Relaxed structures from a DFT study of F at the Σ5 (210)[001] symmetric tilt grain boundary in fcc Cu

They can include metastable forms and reference structures, such as a clean host or a free molecule. Learned potentials proposed many of the starting structures, and made any amorphous part.

A slab (Cu180F), relaxed in r2SCAN with the first 30 atoms held:
181
Lattice="10.727 0 0 3.5757 7.9954 0 0 0 36.25" pbc="T T F"
Cu 2.678 0.809 16.051
Cu 6.254 0.809 16.051
Cu 9.829 0.809 16.051
Cu 4.466 4.806 16.051
Cu 8.042 4.806 16.051
Cu 11.617 4.806 16.051
Cu 4.466 2.399 16.594
Cu 8.042 2.399 16.594
Cu 11.617 2.399 16.594
Cu 6.254 6.396 16.594
Cu 9.829 6.396 16.594
Cu 13.405 6.396 16.594
Cu 2.678 3.949 17.728
Cu 6.254 3.949 17.728
Cu 9.829 3.949 17.728
Cu 4.466 7.947 17.728
Cu 8.042 7.947 17.728
Cu 11.617 7.947 17.728
Cu 4.466 2.401 18.861
Cu 8.042 2.401 18.861
Cu 11.617 2.401 18.861
Cu 6.254 6.399 18.861
Cu 9.829 6.399 18.861
Cu 13.405 6.399 18.861
Cu 2.678 0.811 19.405
Cu 6.254 0.811 19.405
Cu 9.829 0.811 19.405
Cu 4.466 4.809 19.405
Cu 8.042 4.809 19.405
Cu 11.617 4.809 19.405
Cu 0.887 1.625 6.487
Cu 4.463 1.625 6.487
Cu 8.038 1.625 6.487
Cu 2.675 5.622 6.487
Cu 6.251 5.623 6.487
Cu 9.826 5.622 6.486
Cu 2.675 3.206 7.161
Cu 6.251 3.206 7.16
Cu 9.826 3.206 7.161
Cu 4.463 7.204 7.161
Cu 8.039 7.204 7.16
Cu 11.614 7.203 7.16
Cu 2.675 0.79 7.909
Cu 6.25 0.79 7.909
Cu 9.826 0.79 7.909
Cu 4.463 4.788 7.91
Cu 8.039 4.788 7.909
Cu 11.614 4.788 7.909
Cu 4.463 2.424 8.764
Cu 8.039 2.424 8.765
Cu 11.614 2.424 8.764
Cu 6.251 6.422 8.764
Cu 9.826 6.422 8.764
Cu 13.402 6.422 8.764
Cu 0.888 0.02 9.558
Cu 4.463 0.02 9.558
Cu 8.039 0.02 9.557
Cu 2.676 4.017 9.558
Cu 6.251 4.018 9.557
Cu 9.827 4.017 9.558
Cu 2.677 1.609 10.348
Cu 6.252 1.609 10.348
Cu 9.828 1.609 10.348
Cu 4.464 5.607 10.348
Cu 8.04 5.606 10.348
Cu 11.616 5.606 10.348
Cu 4.465 3.208 11.155
Cu 8.04 3.208 11.156
Cu 11.616 3.208 11.156
Cu 6.253 7.206 11.156
Cu 9.828 7.206 11.156
Cu 13.404 7.206 11.155
Cu 8.04 0.813 11.95
Cu 0.889 0.813 11.95
Cu 4.465 0.813 11.95
Cu 2.677 4.811 11.951
Cu 6.253 4.811 11.95
Cu 9.828 4.811 11.951
Cu 2.677 2.418 12.755
Cu 6.253 2.418 12.755
Cu 9.828 2.418 12.755
Cu 4.465 6.416 12.756
Cu 8.04 6.416 12.755
Cu 11.616 6.416 12.755
Cu 2.677 0.019 13.563
Cu 6.253 0.019 13.563
Cu 9.828 0.019 13.562
Cu 4.465 4.016 13.563
Cu 8.041 4.016 13.563
Cu 11.616 4.016 13.562
Cu 0.889 1.603 14.326
Cu 4.465 1.603 14.326
Cu 8.041 1.603 14.325
Cu 2.677 5.6 14.326
Cu 6.253 5.6 14.326
Cu 9.829 5.6 14.326
Cu 2.678 3.241 15.161
Cu 6.254 3.242 15.161
Cu 9.83 3.241 15.161
Cu 4.466 7.239 15.162
Cu 8.042 7.239 15.162
Cu 11.617 7.239 15.162
Cu 2.677 3.239 20.295
Cu 6.254 3.239 20.295
Cu 9.83 3.24 20.296
Cu 4.466 7.237 20.294
Cu 8.041 7.237 20.295
Cu 11.618 7.238 20.295
Cu 0.889 1.601 21.132
Cu 4.464 1.601 21.133
Cu 8.042 1.601 21.135
Cu 2.676 5.598 21.13
Cu 6.253 5.598 21.132
Cu 9.83 5.6 21.133
Cu 2.676 0.017 21.886
Cu 6.253 0.019 21.883
Cu 9.828 0.017 21.884
Cu 4.463 4.013 21.886
Cu 8.041 4.015 21.886
Cu 11.616 4.013 21.891
Cu 2.674 2.415 22.705
Cu 6.252 2.416 22.704
Cu 9.83 2.416 22.707
Cu 4.463 6.412 22.701
Cu 8.04 6.415 22.703
Cu 11.616 6.415 22.705
Cu 0.888 0.808 23.507
Cu 4.462 0.81 23.508
Cu 8.041 0.809 23.511
Cu 2.673 4.807 23.505
Cu 6.251 4.805 23.506
Cu 9.83 4.807 23.504
Cu 4.46 3.208 24.292
Cu 8.043 3.209 24.292
Cu 11.615 3.203 24.305
Cu 6.249 7.205 24.29
Cu 9.828 7.21 24.289
Cu 13.405 7.208 24.289
Cu 2.668 1.603 25.111
Cu 6.251 1.604 25.102
Cu 9.833 1.601 25.113
Cu 4.46 5.601 25.101
Cu 8.041 5.603 25.099
Cu 11.615 5.604 25.109
Cu 4.451 0.005 25.903
Cu 8.048 0.002 25.909
Cu 2.666 4.001 25.899
Cu 6.25 3.997 25.9
Cu 9.834 4.001 25.895
Cu 4.463 7.994 25.906
Cu 4.457 2.412 26.69
Cu 8.042 2.411 26.689
Cu 11.611 2.402 26.736
Cu 6.247 6.412 26.688
Cu 9.825 6.416 26.681
Cu 13.402 6.415 26.687
Cu 2.653 0.818 27.517
Cu 6.248 0.815 27.479
Cu 9.844 0.815 27.52
Cu 4.462 4.825 27.484
Cu 8.037 4.817 27.479
Cu 11.609 4.812 27.517
Cu 2.676 3.2 28.311
Cu 6.248 3.18 28.332
Cu 9.821 3.199 28.311
Cu 8.045 7.182 28.328
Cu 11.602 7.182 28.335
Cu 4.461 7.188 28.363
Cu 4.459 1.606 29.073
Cu 8.035 1.602 29.073
Cu 2.666 5.601 29.07
Cu 6.254 5.593 29.076
Cu 9.824 5.608 29.075
Cu 0.888 1.566 29.199
Cu 6.243 0.03 29.766
Cu 4.463 4.022 29.753
Cu 8.035 4.016 29.754
Cu 11.609 4.054 29.834
Cu 6.303 7.968 29.786
Cu 13.349 7.973 29.79
F 11.607 2.509 30.963

A slab (Cu179F), relaxed in r2SCAN with the first 30 atoms held:
180
Lattice="10.727 0 0 3.5757 7.9954 0 0 0 36.25" pbc="T T F"
Cu 2.678 0.809 16.051
Cu 6.254 0.809 16.051
Cu 9.829 0.809 16.051
Cu 4.466 4.806 16.051
Cu 8.042 4.806 16.051
Cu 11.617 4.806 16.051
Cu 4.466 2.399 16.594
Cu 8.042 2.399 16.594
Cu 11.617 2.399 16.594
Cu 6.254 6.396 16.594
Cu 9.829 6.396 16.594
Cu 13.405 6.396 16.594
Cu 2.678 3.949 17.728
Cu 6.254 3.949 17.728
Cu 9.829 3.949 17.728
Cu 4.466 7.947 17.728
Cu 8.042 7.947 17.728
Cu 11.617 7.947 17.728
Cu 4.466 2.401 18.861
Cu 8.042 2.401 18.861
Cu 11.617 2.401 18.861
Cu 6.254 6.399 18.861
Cu 9.829 6.399 18.861
Cu 13.405 6.399 18.861
Cu 2.678 0.811 19.405
Cu 6.254 0.811 19.405
Cu 9.829 0.811 19.405
Cu 4.466 4.809 19.405
Cu 8.042 4.809 19.405
Cu 11.617 4.809 19.405
Cu 4.478 1.618 6.508
Cu 8.027 1.616 6.509
Cu 2.672 5.611 6.5
Cu 6.251 5.618 6.494
Cu 9.83 5.632 6.5
Cu 2.68 3.203 7.195
Cu 6.256 3.205 7.171
Cu 9.816 3.213 7.193
Cu 4.461 7.172 7.21
Cu 8.027 7.21 7.169
Cu 11.629 7.207 7.173
Cu 2.644 0.8 7.907
Cu 6.253 0.779 7.927
Cu 9.859 0.803 7.907
Cu 4.466 4.774 7.917
Cu 8.039 4.795 7.918
Cu 11.613 4.783 7.921
Cu 11.612 2.395 8.701
Cu 4.459 2.415 8.769
Cu 8.046 2.421 8.769
Cu 6.253 6.422 8.77
Cu 9.829 6.423 8.776
Cu 13.399 6.425 8.772
Cu 0.889 0.028 9.547
Cu 4.46 0.016 9.566
Cu 8.044 0.02 9.566
Cu 2.663 4.012 9.559
Cu 6.252 4.014 9.563
Cu 9.84 4.013 9.561
Cu 2.668 1.609 10.345
Cu 6.253 1.609 10.35
Cu 9.837 1.609 10.347
Cu 4.462 5.603 10.351
Cu 8.041 5.604 10.351
Cu 11.618 5.61 10.356
Cu 4.459 3.205 11.154
Cu 8.046 3.205 11.154
Cu 11.617 3.204 11.152
Cu 6.248 7.203 11.158
Cu 9.828 7.207 11.164
Cu 13.41 7.207 11.161
Cu 0.89 0.81 11.948
Cu 9.831 4.811 11.95
Cu 4.461 0.812 11.951
Cu 8.044 0.813 11.95
Cu 2.676 4.809 11.952
Cu 6.253 4.807 11.952
Cu 2.675 2.417 12.757
Cu 6.252 2.416 12.755
Cu 9.832 2.418 12.756
Cu 4.465 6.413 12.761
Cu 8.04 6.415 12.757
Cu 11.618 6.418 12.759
Cu 2.676 0.016 13.566
Cu 6.253 0.019 13.565
Cu 9.83 0.019 13.566
Cu 4.464 4.013 13.562
Cu 8.042 4.014 13.562
Cu 11.616 4.016 13.562
Cu 0.89 1.602 14.325
Cu 4.464 1.601 14.326
Cu 8.041 1.601 14.325
Cu 2.677 5.599 14.327
Cu 6.254 5.598 14.327
Cu 9.829 5.599 14.326
Cu 2.678 3.241 15.163
Cu 6.255 3.24 15.16
Cu 9.83 3.241 15.162
Cu 4.466 7.239 15.165
Cu 8.042 7.238 15.162
Cu 11.617 7.239 15.164
Cu 2.677 3.24 20.295
Cu 6.254 3.24 20.295
Cu 9.83 3.241 20.296
Cu 4.465 7.238 20.294
Cu 8.041 7.238 20.294
Cu 11.617 7.238 20.295
Cu 0.889 1.602 21.133
Cu 4.464 1.602 21.133
Cu 8.042 1.603 21.135
Cu 2.676 5.599 21.13
Cu 6.253 5.6 21.132
Cu 9.829 5.601 21.133
Cu 2.676 0.019 21.886
Cu 6.252 0.02 21.884
Cu 9.827 0.019 21.885
Cu 4.463 4.015 21.886
Cu 8.04 4.017 21.886
Cu 11.616 4.015 21.891
Cu 2.673 2.417 22.706
Cu 6.251 2.418 22.704
Cu 9.829 2.418 22.707
Cu 4.462 6.414 22.701
Cu 8.039 6.417 22.703
Cu 11.615 6.417 22.706
Cu 0.887 0.81 23.508
Cu 4.461 0.812 23.509
Cu 8.041 0.812 23.511
Cu 2.672 4.81 23.505
Cu 6.25 4.808 23.507
Cu 9.83 4.81 23.504
Cu 4.459 3.211 24.293
Cu 8.042 3.212 24.292
Cu 11.614 3.206 24.305
Cu 6.248 7.208 24.291
Cu 9.827 7.213 24.29
Cu 13.404 7.211 24.289
Cu 2.667 1.607 25.113
Cu 6.25 1.607 25.103
Cu 9.832 1.605 25.113
Cu 4.459 5.604 25.102
Cu 8.04 5.606 25.1
Cu 11.613 5.607 25.11
Cu 0.886 0.002 25.907
Cu 4.45 0.009 25.904
Cu 8.046 0.006 25.909
Cu 2.665 4.005 25.9
Cu 6.248 4.001 25.9
Cu 9.832 4.005 25.896
Cu 4.455 2.416 26.691
Cu 8.041 2.415 26.689
Cu 11.61 2.407 26.737
Cu 6.246 6.416 26.689
Cu 9.823 6.42 26.683
Cu 13.4 6.419 26.687
Cu 2.652 0.822 27.517
Cu 6.247 0.819 27.48
Cu 9.842 0.82 27.52
Cu 4.461 4.83 27.485
Cu 8.036 4.821 27.48
Cu 11.608 4.816 27.518
Cu 2.675 3.205 28.311
Cu 6.247 3.185 28.333
Cu 9.818 3.203 28.312
Cu 8.043 7.186 28.33
Cu 11.6 7.186 28.336
Cu 4.46 7.193 28.363
Cu 4.457 1.61 29.074
Cu 8.034 1.607 29.074
Cu 2.664 5.606 29.071
Cu 6.253 5.599 29.077
Cu 9.822 5.612 29.076
Cu 0.886 1.572 29.197
Cu 6.242 0.036 29.767
Cu 4.462 4.028 29.754
Cu 8.033 4.021 29.755
Cu 11.607 4.059 29.835
Cu 6.3 7.973 29.787
Cu 13.349 7.978 29.79
F 11.608 2.514 30.963
